Relaxed point defects in Mg2Sn3Se8 (P213)

Each is one defect in a periodic cell, named by the atoms that it adds and removes. Nearby atoms may have rearranged, and its site needn't be the most stable one. Unless it was free, the lattice is the bulk crystal's, which may come from another functional.

One interstitial Cu atom (CuMg8Se32Sn12), relaxed in r2SCAN+rVV10 with the lattice free:
53
Lattice="11.0656 -0.0052 -0.0056 -0.0053 11.0643 0.0049 -0.0055 0.005 11.0645" pbc="T T T"
Sn 6.89 1.384 1.255
Se 1.444 4.196 1.338
Mg 9.795 4.237 1.329
Sn 1.309 6.86 1.31
Se 9.728 6.95 1.306
Se 6.956 9.734 1.314
Sn 4.229 9.819 1.27
Se 4.233 1.401 1.361
Se 9.647 1.509 1.401
Se 7.069 4.094 1.421
Se 1.516 9.612 1.445
Se 4.084 7.045 1.455
Se 7.08 1.517 4.012
Se 9.649 4.077 4.027
Se 1.516 7.034 4.023
Se 4.094 9.612 4.023
Sn 9.856 1.323 4.091
Se 1.428 1.429 4.141
Se 4.225 4.173 4.145
Se 6.933 6.927 4.096
Se 9.7 9.73 4.11
Sn 6.94 4.287 4.154
Sn 4.269 6.899 4.23
Mg 1.366 9.762 4.173
Mg 5.582 0.024 5.465
Mg 0.069 5.552 5.5
Sn 9.802 9.685 6.748
Sn 1.443 1.279 6.798
Se 9.757 1.372 6.843
Mg 6.887 6.924 6.81
Sn 4.28 4.244 6.859
Se 6.971 4.191 6.869
Se 4.174 6.901 6.876
Se 1.393 9.705 6.904
Se 4.134 1.487 6.984
Se 1.522 4.054 6.992
Se 9.615 6.995 6.957
Se 7.047 9.622 6.955
Cu 8.374 2.753 8.225
Se 7.03 7.016 9.535
Se 9.607 9.606 9.524
Se 6.937 1.398 9.628
Se 1.507 1.485 9.552
Se 4.112 4.066 9.569
Se 1.388 6.908 9.648
Mg 4.205 1.34 9.712
Se 9.73 4.157 9.662
Sn 9.739 6.849 9.713
Se 4.196 9.689 9.671
Sn 6.836 9.748 9.664
Sn 1.379 4.194 9.763
Mg 5.554 5.575 11.045
Mg 0.034 11.064 11.027
